Relaxed structures from a DFT study of interstitial N in a stack of monoclinic ZrO2(010) between TiN(001) electrodes with 5.5 more O per nm²

They can include metastable forms and reference structures, such as a clean host or a free molecule. Learned potentials proposed many of the starting structures, and made any amorphous part.

A periodic cell (N61O124Ti60Zr56), relaxed in r2SCAN:
301
Lattice="10.6607 0 0 3.6445 10.1684 0 0.5174 -0.2549 30.6042" pbc="T T T"
Ti 5.819 7.743 0.005
N 4.823 1.355 0.144
N 11.214 2.309 0.113
N 11.942 6.435 0.141
Ti 9.851 6.7 0.064
N 6.108 9.88 0.097
N 8.918 0.458 0.193
N 7.196 3.076 0.159
N 3.032 3.954 0.194
N 9.545 4.733 0.249
N 5.392 5.662 0.186
N 7.829 7.278 0.218
N 3.659 8.18 0.185
N 10.211 8.981 0.22
Ti 11.304 2.199 2.092
N 0.343 0.132 2.207
Ti 8.959 0.544 2.196
N 6.861 0.966 2.187
Ti 4.779 1.39 2.174
N 2.708 1.814 2.187
N 9.246 2.635 2.206
Ti 7.179 3.068 2.212
N 5.096 3.512 2.166
Ti 3.013 3.888 2.223
N 11.631 4.334 2.173
Ti 9.567 4.709 2.241
N 7.478 5.186 2.219
N 3.345 6.068 2.19
Ti 11.957 6.461 2.243
N 9.882 6.861 2.205
N 5.74 7.76 2.182
Ti 3.669 8.219 2.204
N 12.259 8.578 2.187
N 8.128 9.43 2.154
Ti 6.034 9.926 2.174
Ti 5.393 5.63 2.254
Ti 7.806 7.295 2.262
Ti 10.2 9.03 2.253
Ti 0.321 0.143 4.348
N 8.929 0.549 4.337
Ti 6.876 0.985 4.326
N 4.78 1.392 4.294
Ti 2.692 1.808 4.315
N 11.312 2.234 4.317
Ti 9.268 2.657 4.341
N 7.186 3.081 4.322
Ti 5.098 3.497 4.318
N 3.03 3.929 4.329
Ti 11.629 4.344 4.311
Ti 7.496 5.178 4.335
N 5.413 5.629 4.332
Ti 3.33 6.063 4.331
Ti 9.874 6.871 4.313
N 7.799 7.321 4.327
Ti 5.718 7.767 4.304
N 3.657 8.186 4.334
Ti 12.257 8.59 4.339
N 10.184 9.014 4.318
Ti 8.111 9.461 4.283
N 6.041 9.873 4.296
N 9.56 4.768 4.359
N 11.935 6.466 4.356
Ti 8.935 0.586 6.437
Ti 4.793 1.378 6.385
N 2.723 1.797 6.396
Ti 7.213 3.088 6.415
N 5.123 3.495 6.447
Ti 2.999 3.9 6.428
N 11.639 4.348 6.431
Ti 5.391 5.644 6.421
Ti 7.789 7.321 6.384
N 5.713 7.76 6.434
Ti 3.653 8.17 6.439
Ti 10.17 9.034 6.376
Ti 6.024 9.893 6.413
N 0.313 0.124 6.461
N 6.867 0.981 6.455
N 9.272 2.66 6.51
Ti 9.599 4.757 6.522
N 7.486 5.203 6.45
N 3.329 6.047 6.53
Ti 11.914 6.458 6.485
N 9.843 6.921 6.47
N 12.245 8.614 6.468
N 8.101 9.456 6.463
Ti 11.32 2.263 6.611
N 4.832 1.399 8.396
N 5.433 5.619 8.421
N 7.738 7.342 8.411
N 10.175 9.102 8.386
N 5.975 9.87 8.417
N 11.339 2.05 8.485
N 7.218 3.074 8.513
N 3.14 3.595 8.457
N 9.481 4.783 8.488
N 11.787 6.69 8.507
N 3.633 8.221 8.537
N 8.897 0.596 8.61
Ti 5.196 3.387 8.612
Ti 6.86 0.951 8.715
Ti 7.433 5.2 8.728
Ti 12.181 8.595 8.675
Ti 0.256 0.161 8.815
Ti 3.536 6.189 8.787
Ti 5.8 7.865 8.756
Ti 8.107 9.5 8.797
Ti 9.63 7.204 8.893
Ti 9.275 2.733 9.023
Ti 2.805 1.647 9.092
N 2.602 4.527 9.309
Ti 11.378 5.02 9.574
O 3.709 0.386 10.306
O 8.913 8.446 10.38
O 5.01 3.419 10.506
O 10.477 3.527 10.514
O 7.388 5.119 10.546
O 9.983 6.201 10.491
O 6.088 8.098 10.513
O 6.617 0.736 10.615
O 4.123 6.272 10.582
O 11.959 8.59 10.567
O 10.686 0.491 10.67
O 2.386 2.463 10.75
O 8.387 2.456 10.941
O 12.157 5.583 11.231
Zr 8.707 0.259 11.539
Zr 3.318 4.522 11.5
Zr 8.954 4.534 11.649
Zr 8.127 9.592 11.815
Zr 6.265 2.451 11.88
Zr 11.493 2.143 12.038
Zr 10.93 7.264 12.048
Zr 5.257 7.22 12.13
O 4.827 1.197 12.788
O 9.199 6.163 12.863
O 9.97 1.075 12.98
O 3.692 6.072 12.967
O 2.239 3.595 13.109
O 7.6 3.643 13.103
O 4.938 3.67 13.102
O 6.889 8.633 13.104
O 9.589 8.666 13.106
O 12.199 8.787 13.067
O 7.427 1.043 13.165
O 10.306 3.592 13.166
O 4.269 8.568 13.226
O 2.015 1.04 13.296
O 6.434 6.161 13.373
O 11.661 6.355 13.654
Zr 3.589 2.266 14.12
Zr 8.895 2.289 14.229
Zr 8.114 7.265 14.187
Zr 13.425 7.369 14.219
Zr 6.214 4.53 14.62
Zr 5.435 9.616 14.62
Zr 10.794 9.607 14.616
Zr 11.605 4.544 14.665
O 3.51 0.545 15.297
O 8.761 0.595 15.403
O 2.607 5.643 15.437
O 7.947 5.607 15.366
O 2.167 3.137 15.73
O 7.466 3.146 15.727
O 4.809 3.161 15.658
O 10.153 3.176 15.707
O 6.649 8.234 15.733
O 9.326 8.242 15.661
O 3.973 8.264 15.744
O 11.978 8.28 15.755
O 0.821 0.575 16.037
O 6.138 0.57 15.999
O 10.627 5.628 16.117
O 5.301 5.651 16.065
Zr 3.595 4.553 16.798
Zr 8.917 4.561 16.818
Zr 8.081 9.632 16.757
Zr 13.41 9.657 16.806
Zr 6.209 2.256 17.217
Zr 11.556 2.274 17.232
Zr 5.369 7.366 17.238
Zr 10.706 7.358 17.237
O 4.486 1.188 17.911
O 8.967 6.294 17.936
O 9.839 1.204 17.954
O 3.663 6.276 17.965
O 2.323 3.666 18.284
O 5 3.65 18.342
O 7.652 3.661 18.287
O 6.808 8.753 18.271
O 9.478 8.759 18.331
O 12.145 8.754 18.289
O 10.322 3.67 18.355
O 4.145 8.761 18.361
O 1.833 1.195 18.684
O 7.156 1.193 18.675
O 6.309 6.281 18.699
O 11.636 6.29 18.707
Zr 3.556 2.272 19.387
Zr 8.882 2.283 19.398
Zr 8.029 7.37 19.394
Zr 13.373 7.364 19.402
Zr 6.261 4.563 19.837
Zr 11.591 4.564 19.839
Zr 5.409 9.648 19.842
Zr 10.74 9.647 19.833
O 3.499 0.555 20.533
O 8.813 0.567 20.543
O 2.658 5.639 20.546
O 7.995 5.637 20.531
O 2.159 3.172 20.949
O 4.82 3.172 20.881
O 10.142 3.179 20.885
O 3.972 8.256 20.895
O 6.634 8.254 20.948
O 9.302 8.258 20.879
O 11.968 8.26 20.948
O 7.487 3.181 20.973
O 0.804 0.573 21.277
O 6.16 0.558 21.297
O 5.331 5.636 21.312
O 10.649 5.64 21.308
Zr 3.598 4.561 22.004
Zr 8.923 4.566 22.017
Zr 8.069 9.645 22.001
Zr 13.405 9.659 21.997
Zr 6.209 2.296 22.438
Zr 11.53 2.312 22.43
Zr 5.363 7.364 22.45
Zr 10.688 7.374 22.426
O 4.506 1.191 23.149
O 8.954 6.298 23.148
O 9.822 1.201 23.195
O 3.639 6.28 23.159
O 2.321 3.701 23.498
O 10.329 3.697 23.542
O 4.109 8.75 23.53
O 6.782 8.748 23.484
O 9.45 8.757 23.535
O 12.112 8.776 23.474
O 4.999 3.672 23.559
O 7.671 3.69 23.55
O 1.846 1.208 23.805
O 7.177 1.242 23.882
O 6.283 6.275 23.932
O 11.648 6.293 23.88
Zr 3.536 2.285 24.579
Zr 8.906 2.313 24.642
Zr 7.988 7.348 24.601
Zr 13.325 7.355 24.584
Zr 5.324 9.712 25.013
Zr 10.693 9.696 24.972
Zr 6.285 4.546 25.104
Zr 11.612 4.606 25.077
O 3.345 0.598 25.739
O 7.931 5.706 25.831
O 8.645 0.689 25.886
O 2.63 5.672 25.878
O 4.832 3.123 26.083
O 2.196 3.158 26.139
O 10.216 3.276 26.059
O 3.857 8.291 26.05
O 9.215 8.272 26.088
O 11.906 8.369 26.087
O 6.505 8.323 26.176
O 5.891 0.528 26.337
O 11.253 0.67 26.299
O 7.526 3.229 26.314
O 10.584 5.831 26.408
O 5.213 5.592 26.476
Zr 7.908 9.633 27.197
Zr 13.326 9.667 27.231
Zr 3.612 4.418 27.274
Zr 9.08 4.68 27.271
Zr 5.133 7.335 27.515
Zr 6.206 2.113 27.552
Zr 11.55 2.26 27.624
Zr 10.602 7.638 27.588
O 4.423 1.12 28.368
O 4.223 8.941 28.455
O 10.02 3.325 28.582
O 2.04 3.818 28.621
O 12.263 8.401 28.642
O 2.066 0.851 28.672
O 7.429 0.986 28.699
O 10.197 0.985 28.681
O 5.259 3.514 28.704
O 3.889 6.011 28.66
O 9.16 8.793 28.664
O 7.758 4.862 28.759
O 10.138 6.172 28.816
O 6.582 7.647 28.788
Ti 0.744 -0.093 29.945
Ti 3.363 1.249 30.035
Ti 9.774 2.425 30.244
Ti 7.372 0.797 30.493
Ti 12.279 4.062 30.494
Ti 7.945 4.924 30.516
Ti 5.503 3.378 30.575
Ti 3.871 5.928 30.553
Ti 12.665 8.341 30.551
Ti 8.799 9.041 30.563

A periodic cell (N61O124Ti60Zr56), relaxed in r2SCAN:
301
Lattice="10.6607 0 0 3.6445 10.1684 0 0.5174 -0.2549 30.6042" pbc="T T T"
Ti 5.817 7.682 0.005
N 4.823 1.286 0.141
N 11.228 2.238 0.106
N 11.94 6.381 0.135
Ti 9.85 6.649 0.059
N 6.104 9.822 0.099
N 8.919 0.399 0.188
N 7.195 3.015 0.152
N 3.036 3.87 0.182
N 9.549 4.677 0.241
N 5.391 5.603 0.189
N 7.825 7.216 0.225
N 3.66 8.119 0.192
N 10.209 8.917 0.217
Ti 11.307 2.116 2.108
N 0.344 0.056 2.206
Ti 8.961 0.472 2.192
N 6.864 0.896 2.183
Ti 4.777 1.32 2.173
N 2.716 1.735 2.175
N 9.242 2.569 2.189
Ti 7.179 2.995 2.203
N 5.097 3.441 2.158
Ti 3.025 3.809 2.205
N 11.632 4.271 2.153
Ti 9.559 4.643 2.236
N 7.48 5.118 2.219
N 3.344 5.998 2.183
Ti 11.955 6.394 2.225
N 9.884 6.792 2.211
N 5.741 7.691 2.19
Ti 3.663 8.158 2.212
N 12.26 8.506 2.195
N 8.133 9.358 2.154
Ti 6.035 9.854 2.171
Ti 5.395 5.561 2.25
Ti 7.817 7.228 2.266
Ti 10.212 8.954 2.252
N 8.93 0.475 4.338
Ti 6.867 0.887 4.323
N 4.79 1.308 4.292
Ti 2.719 1.72 4.307
N 11.314 2.142 4.293
Ti 9.248 2.566 4.328
N 7.178 3.011 4.315
Ti 5.098 3.43 4.314
N 3.038 3.846 4.31
Ti 11.647 4.217 4.284
N 9.556 4.691 4.35
Ti 7.473 5.126 4.333
N 5.407 5.564 4.332
Ti 3.328 5.989 4.312
Ti 9.891 6.805 4.338
Ti 5.733 7.685 4.31
N 10.189 8.934 4.336
Ti 8.122 9.363 4.279
N 6.051 9.787 4.299
Ti 0.332 0.058 4.359
N 11.944 6.39 4.359
N 7.806 7.242 4.352
N 3.662 8.103 4.35
Ti 12.262 8.552 4.355
N 11.63 4.179 6.286
Ti 8.935 0.54 6.442
Ti 4.793 1.264 6.383
N 2.736 1.706 6.417
Ti 7.183 3.006 6.412
N 5.115 3.424 6.434
Ti 3.022 3.826 6.421
N 7.459 5.138 6.425
Ti 5.393 5.592 6.433
Ti 7.79 7.27 6.44
Ti 10.166 8.978 6.425
N 8.116 9.361 6.424
Ti 6.057 9.781 6.426
N 0.327 0.044 6.497
N 6.866 0.905 6.455
Ti 11.325 2.172 6.476
N 9.255 2.585 6.498
Ti 9.541 4.63 6.473
N 3.316 5.975 6.51
Ti 11.936 6.329 6.517
N 9.875 6.816 6.502
N 5.723 7.681 6.473
Ti 3.67 8.097 6.455
N 12.253 8.571 6.466
N 11.568 5.564 8.327
N 4.859 1.313 8.401
N 3.163 3.652 8.398
N 5.39 5.542 8.421
N 6.031 9.782 8.43
N 11.387 2.083 8.457
N 7.165 3.003 8.513
N 9.251 4.669 8.471
N 7.836 7.247 8.521
N 10.166 9.007 8.455
N 8.9 0.565 8.615
Ti 5.11 3.404 8.573
N 12.053 6.762 8.578
N 3.715 8.131 8.604
Ti 6.831 0.951 8.709
Ti 9.891 6.646 8.682
Ti 12.177 8.658 8.683
Ti 0.307 0.124 8.785
Ti 7.376 5.151 8.802
Ti 5.765 7.804 8.845
Ti 2.925 1.511 8.943
Ti 9.198 2.702 9.003
Ti 3.472 6.141 8.986
Ti 8.238 9.231 9.07
Ti 12.047 3.821 9.265
O 3.687 0.453 10.34
O 2.262 5.214 10.351
O 5.042 3.405 10.54
O 10.608 3.528 10.527
O 10.141 6.245 10.534
O 6.729 0.848 10.614
O 2.344 2.564 10.57
O 7.388 5.063 10.628
O 4.447 6.242 10.622
O 6.191 8.216 10.574
O 11.969 8.676 10.602
O 10.729 0.532 10.651
O 8.941 8.632 10.741
O 8.483 2.54 10.933
Zr 8.761 0.331 11.517
Zr 3.62 4.527 11.643
Zr 9.117 4.656 11.578
Zr 6.415 2.558 11.865
Zr 11.544 2.174 12.012
Zr 10.627 7.616 11.986
Zr 7.899 9.815 11.998
Zr 5.318 7.309 12.174
O 4.907 1.334 12.845
O 9.131 6.295 12.864
O 10.045 1.137 12.998
O 3.74 6.131 12.975
O 2.177 0.999 13.145
O 2.316 3.606 13.053
O 5.04 3.739 13.148
O 7.7 3.743 13.125
O 10.367 3.664 13.125
O 12.085 8.911 13.07
O 7.478 1.156 13.163
O 6.793 8.649 13.212
O 4.194 8.65 13.179
O 9.447 8.838 13.244
O 11.697 6.359 13.292
O 6.436 6.213 13.426
Zr 13.338 7.462 14.109
Zr 3.619 2.324 14.169
Zr 8.938 2.378 14.211
Zr 8.083 7.327 14.255
Zr 11.599 4.679 14.591
Zr 5.382 9.665 14.617
Zr 10.768 9.742 14.649
Zr 6.258 4.584 14.657
O 3.462 0.615 15.316
O 8.744 0.687 15.418
O 7.921 5.694 15.443
O 2.559 5.757 15.369
O 2.157 3.24 15.681
O 4.809 3.231 15.683
O 7.49 3.205 15.749
O 10.172 3.277 15.685
O 3.932 8.336 15.696
O 9.289 8.322 15.731
O 11.94 8.348 15.707
O 6.6 8.322 15.765
O 0.791 0.669 15.989
O 6.092 0.672 16.008
O 10.594 5.75 16.014
O 5.267 5.716 16.057
Zr 3.564 4.644 16.763
Zr 8.933 4.61 16.83
Zr 8.05 9.704 16.791
Zr 13.396 9.715 16.786
Zr 6.202 2.337 17.243
Zr 11.555 2.349 17.212
Zr 5.344 7.421 17.238
Zr 10.688 7.433 17.23
O 4.488 1.252 17.937
O 9.845 1.266 17.942
O 3.629 6.342 17.939
O 8.992 6.336 17.96
O 2.314 3.724 18.254
O 4.979 3.728 18.338
O 7.65 3.719 18.297
O 10.324 3.73 18.338
O 4.128 8.822 18.342
O 6.796 8.806 18.288
O 9.459 8.82 18.346
O 12.127 8.809 18.261
O 1.828 1.248 18.656
O 7.153 1.245 18.674
O 6.297 6.334 18.688
O 11.631 6.338 18.681
Zr 3.537 2.336 19.387
Zr 8.879 2.323 19.397
Zr 8.019 7.414 19.401
Zr 13.352 7.422 19.395
Zr 6.249 4.614 19.841
Zr 11.581 4.624 19.835
Zr 5.399 9.704 19.838
Zr 10.723 9.699 19.84
O 3.477 0.61 20.536
O 8.804 0.608 20.538
O 2.65 5.689 20.532
O 7.975 5.686 20.541
O 2.143 3.224 20.936
O 4.809 3.216 20.879
O 10.132 3.224 20.873
O 3.961 8.301 20.882
O 6.619 8.304 20.949
O 9.288 8.299 20.884
O 11.952 8.302 20.935
O 7.476 3.224 20.972
O 0.786 0.62 21.265
O 6.143 0.601 21.291
O 5.314 5.682 21.307
O 10.632 5.686 21.296
Zr 3.586 4.601 22.004
Zr 8.911 4.599 22.019
Zr 8.051 9.684 22.003
Zr 13.395 9.693 21.997
Zr 6.2 2.334 22.442
Zr 11.521 2.348 22.43
Zr 10.674 7.41 22.43
Zr 5.354 7.401 22.454
O 4.497 1.225 23.146
O 9.812 1.233 23.187
O 3.627 6.315 23.153
O 8.947 6.328 23.153
O 2.311 3.727 23.489
O 7.662 3.715 23.547
O 10.316 3.727 23.535
O 4.098 8.783 23.523
O 6.773 8.775 23.488
O 9.436 8.789 23.532
O 12.101 8.8 23.468
O 4.987 3.708 23.554
O 1.829 1.233 23.801
O 7.165 1.267 23.878
O 6.272 6.301 23.931
O 11.634 6.315 23.875
Zr 3.524 2.31 24.58
Zr 8.895 2.332 24.645
Zr 7.977 7.369 24.612
Zr 13.308 7.373 24.588
Zr 5.313 9.73 25.017
Zr 10.681 9.717 24.976
Zr 6.278 4.565 25.105
Zr 11.603 4.626 25.081
O 3.334 0.618 25.731
O 7.92 5.722 25.839
O 8.64 0.7 25.881
O 2.618 5.684 25.874
O 3.842 8.303 26.045
O 4.832 3.129 26.078
O 2.187 3.168 26.133
O 10.216 3.284 26.054
O 9.205 8.294 26.086
O 11.886 8.383 26.087
O 6.491 8.345 26.19
O 5.877 0.548 26.331
O 11.241 0.673 26.304
O 7.525 3.238 26.303
O 10.57 5.844 26.402
O 5.192 5.599 26.463
Zr 7.897 9.664 27.201
Zr 13.31 9.667 27.239
Zr 3.605 4.411 27.279
Zr 9.08 4.675 27.277
Zr 5.117 7.33 27.516
Zr 6.218 2.119 27.556
Zr 11.555 2.25 27.633
Zr 10.582 7.639 27.594
O 4.427 1.14 28.371
O 4.201 8.916 28.462
O 10.013 3.296 28.573
O 2.043 3.787 28.622
O 12.256 8.37 28.633
O 2.08 0.801 28.662
O 7.428 0.943 28.682
O 10.203 0.968 28.691
O 5.27 3.512 28.697
O 3.884 5.986 28.66
O 9.127 8.778 28.664
O 7.756 4.81 28.763
O 10.12 6.152 28.808
O 6.565 7.573 28.795
Ti 0.75 -0.13 29.96
Ti 3.349 1.218 30.048
Ti 9.774 2.37 30.241
Ti 7.37 0.734 30.479
Ti 12.27 3.999 30.519
Ti 7.945 4.869 30.521
Ti 12.668 8.282 30.547
Ti 5.503 3.322 30.57
Ti 3.869 5.875 30.561
Ti 8.786 8.996 30.577

A periodic cell (N61O124Ti60Zr56), relaxed in r2SCAN:
301
Lattice="10.6607 0 0 3.6445 10.1684 0 0.5174 -0.2549 30.6042" pbc="T T T"
Ti 5.798 7.643 0.014
N 11.223 2.21 0.116
N 11.931 6.355 0.133
Ti 9.845 6.618 0.056
N 6.087 9.81 0.106
N 8.907 0.377 0.193
N 4.813 1.26 0.154
N 7.185 2.989 0.158
N 3.027 3.829 0.193
N 9.54 4.651 0.241
N 5.38 5.575 0.192
N 7.814 7.191 0.228
N 3.648 8.088 0.195
N 10.195 8.896 0.216
Ti 11.293 2.103 2.14
N 0.333 0.03 2.217
Ti 8.946 0.448 2.198
N 6.845 0.864 2.198
Ti 4.768 1.296 2.158
N 2.706 1.706 2.205
N 9.229 2.536 2.198
Ti 7.173 2.966 2.211
N 5.088 3.402 2.173
Ti 3.009 3.771 2.227
N 11.624 4.237 2.162
Ti 9.551 4.615 2.246
N 7.47 5.085 2.219
N 3.335 5.969 2.18
Ti 11.944 6.358 2.243
N 9.871 6.766 2.203
N 5.728 7.671 2.194
Ti 3.653 8.14 2.209
N 12.245 8.488 2.19
Ti 10.197 8.925 2.25
N 8.115 9.333 2.162
Ti 6.018 9.838 2.154
Ti 5.385 5.524 2.262
Ti 7.803 7.183 2.261
N 8.914 0.438 4.35
Ti 6.849 0.866 4.343
Ti 2.713 1.675 4.343
N 11.303 2.124 4.319
Ti 9.237 2.532 4.337
N 7.163 2.967 4.335
Ti 5.087 3.389 4.333
N 3.022 3.818 4.321
Ti 11.633 4.213 4.301
N 9.551 4.646 4.339
Ti 7.469 5.064 4.339
N 5.403 5.527 4.329
Ti 3.336 5.963 4.304
N 11.932 6.355 4.316
Ti 9.861 6.769 4.326
N 7.787 7.199 4.343
Ti 5.717 7.66 4.304
N 3.651 8.077 4.338
Ti 12.245 8.499 4.341
N 10.172 8.903 4.347
Ti 8.093 9.339 4.285
N 6.03 9.76 4.321
Ti 0.314 0.036 4.371
N 4.774 1.272 4.355
N 8.077 9.268 6.328
N 2.697 1.699 6.413
N 5.088 3.421 6.447
Ti 3.005 3.817 6.411
Ti 9.557 4.598 6.423
Ti 5.394 5.567 6.387
Ti 11.951 6.333 6.382
Ti 7.775 7.239 6.434
Ti 3.645 8.071 6.444
N 0.301 0.019 6.519
Ti 8.895 0.476 6.467
N 6.853 0.853 6.484
Ti 11.312 2.139 6.482
N 9.238 2.536 6.462
Ti 7.168 2.954 6.453
N 11.621 4.24 6.466
N 7.48 5.07 6.455
N 3.335 5.957 6.466
N 9.857 6.74 6.458
N 5.704 7.644 6.504
N 12.243 8.486 6.473
Ti 10.157 8.876 6.466
Ti 6.037 9.738 6.53
Ti 4.769 1.183 6.568
N 3.026 3.865 8.436
N 5.429 5.525 8.412
N 11.926 6.392 8.411
N 5.066 0.438 8.453
N 4.526 1.659 8.539
N 11.338 2.15 8.493
N 7.175 2.96 8.523
N 9.538 4.602 8.478
N 7.818 7.115 8.494
N 10.229 8.664 8.457
N 5.88 9.767 8.461
N 8.872 0.477 8.616
Ti 5.027 3.569 8.594
Ti 9.907 6.675 8.618
N 3.614 8.085 8.554
Ti 0.3 0.027 8.725
Ti 7.458 5.062 8.72
Ti 12.175 8.426 8.711
Ti 6.935 0.968 8.761
Ti 5.582 7.525 8.848
Ti 3.278 5.987 8.886
Ti 11.741 4.324 8.974
Ti 9.424 2.683 9.104
Ti 2.653 1.701 9.163
Ti 7.991 8.959 9.319
O 3.535 0.37 10.398
O 2.148 5.247 10.372
O 10.705 3.612 10.516
O 10.132 6.284 10.516
O 4.402 6.356 10.5
O 6.345 8.07 10.464
O 10.743 0.572 10.63
O 5.08 3.528 10.569
O 7.465 4.966 10.564
O 12.022 8.603 10.598
O 6.782 0.874 10.668
O 2.471 2.611 10.745
O 8.946 8.656 10.87
O 8.613 2.526 10.977
Zr 8.813 0.329 11.532
Zr 3.582 4.561 11.604
Zr 9.166 4.702 11.583
Zr 6.477 2.648 11.839
Zr 11.553 2.231 12.023
Zr 10.623 7.649 11.992
Zr 5.329 7.346 12.11
Zr 7.934 9.97 12.084
O 4.981 1.465 12.871
O 3.728 6.196 12.891
O 9.135 6.337 12.86
O 10.097 1.144 13.025
O 2.232 1.06 13.14
O 2.316 3.681 13.091
O 10.379 3.694 13.127
O 5.032 3.839 13.15
O 7.72 3.794 13.12
O 4.225 8.687 13.145
O 12.103 8.947 13.063
O 7.522 1.201 13.174
O 6.803 8.704 13.16
O 11.693 6.4 13.31
O 9.467 8.891 13.29
O 6.427 6.273 13.403
Zr 13.365 7.496 14.087
Zr 3.634 2.415 14.183
Zr 8.958 2.405 14.209
Zr 8.084 7.387 14.243
Zr 6.273 4.635 14.643
Zr 11.62 4.722 14.597
Zr 5.399 9.714 14.591
Zr 10.798 9.786 14.662
O 3.507 0.649 15.279
O 2.601 5.789 15.345
O 8.775 0.729 15.431
O 7.946 5.741 15.42
O 7.51 3.249 15.74
O 2.184 3.28 15.697
O 4.837 3.277 15.69
O 10.195 3.315 15.685
O 3.951 8.375 15.672
O 6.612 8.367 15.739
O 9.299 8.352 15.746
O 11.962 8.384 15.708
O 0.827 0.702 15.991
O 6.121 0.707 16.02
O 10.624 5.784 16.033
O 5.291 5.758 16.056
Zr 3.585 4.685 16.771
Zr 8.948 4.651 16.82
Zr 8.066 9.746 16.781
Zr 13.421 9.744 16.785
Zr 6.223 2.38 17.241
Zr 11.57 2.385 17.214
Zr 5.363 7.464 17.227
Zr 10.699 7.475 17.231
O 4.498 1.296 17.926
O 9.863 1.297 17.942
O 3.639 6.387 17.927
O 8.999 6.372 17.956
O 2.329 3.761 18.259
O 4.993 3.768 18.339
O 7.665 3.755 18.291
O 10.335 3.765 18.338
O 6.81 8.84 18.273
O 12.143 8.844 18.261
O 4.144 8.857 18.336
O 9.47 8.858 18.352
O 1.841 1.283 18.661
O 7.162 1.283 18.679
O 6.303 6.372 18.688
O 11.639 6.375 18.69
Zr 3.551 2.366 19.386
Zr 8.892 2.353 19.393
Zr 8.031 7.446 19.397
Zr 13.362 7.452 19.395
Zr 6.263 4.648 19.84
Zr 11.592 4.654 19.834
Zr 5.412 9.735 19.836
Zr 10.736 9.731 19.84
O 3.494 0.635 20.53
O 8.819 0.636 20.537
O 2.666 5.715 20.527
O 7.989 5.715 20.537
O 4.822 3.242 20.878
O 10.144 3.249 20.873
O 2.154 3.251 20.938
O 3.973 8.327 20.879
O 6.629 8.332 20.947
O 9.299 8.323 20.885
O 11.963 8.33 20.937
O 7.486 3.253 20.971
O 0.8 0.643 21.266
O 6.155 0.624 21.295
O 5.326 5.705 21.309
O 10.645 5.709 21.301
Zr 3.595 4.622 22.002
Zr 8.921 4.621 22.017
Zr 8.061 9.705 22.003
Zr 13.404 9.715 21.996
Zr 6.209 2.358 22.44
Zr 11.529 2.371 22.429
Zr 10.682 7.435 22.429
Zr 5.363 7.425 22.452
O 4.501 1.248 23.142
O 3.633 6.336 23.15
O 9.818 1.253 23.184
O 8.952 6.348 23.152
O 2.318 3.746 23.49
O 7.669 3.734 23.546
O 10.321 3.746 23.535
O 4.105 8.802 23.522
O 6.781 8.792 23.49
O 9.443 8.81 23.532
O 12.109 8.818 23.47
O 4.992 3.728 23.555
O 1.83 1.252 23.805
O 7.168 1.286 23.881
O 6.274 6.32 23.936
O 11.635 6.333 23.878
Zr 3.528 2.325 24.578
Zr 8.899 2.345 24.644
Zr 7.982 7.382 24.612
Zr 13.312 7.385 24.587
Zr 5.318 9.743 25.017
Zr 10.687 9.733 24.979
Zr 6.283 4.579 25.105
Zr 11.607 4.64 25.082
O 3.338 0.631 25.727
O 7.925 5.735 25.843
O 8.648 0.71 25.882
O 2.623 5.694 25.873
O 3.845 8.312 26.043
O 4.836 3.135 26.079
O 2.187 3.178 26.136
O 10.22 3.292 26.054
O 9.213 8.308 26.081
O 11.886 8.393 26.092
O 6.494 8.359 26.201
O 5.883 0.564 26.334
O 11.241 0.676 26.308
O 7.528 3.247 26.302
O 10.572 5.851 26.405
O 5.194 5.602 26.466
Zr 7.906 9.681 27.195
Zr 13.309 9.667 27.24
Zr 3.608 4.41 27.283
Zr 9.081 4.676 27.28
Zr 5.117 7.332 27.516
Zr 6.223 2.135 27.563
Zr 11.552 2.252 27.631
Zr 10.578 7.64 27.594
O 4.427 1.144 28.378
O 4.195 8.91 28.468
O 10.013 3.287 28.572
O 2.045 3.773 28.632
O 12.253 8.361 28.636
O 2.077 0.791 28.659
O 7.419 0.932 28.684
O 10.202 0.962 28.699
O 5.259 3.51 28.703
O 3.877 5.982 28.66
O 9.111 8.766 28.661
O 7.751 4.778 28.765
O 10.106 6.145 28.805
O 6.552 7.541 28.81
Ti 0.745 -0.138 29.967
Ti 3.333 1.214 30.043
Ti 9.773 2.354 30.245
Ti 7.367 0.71 30.478
Ti 12.266 3.97 30.527
Ti 7.937 4.837 30.524
Ti 12.66 8.258 30.547
Ti 5.49 3.302 30.587
Ti 3.855 5.851 30.559
Ti 8.773 8.967 30.579
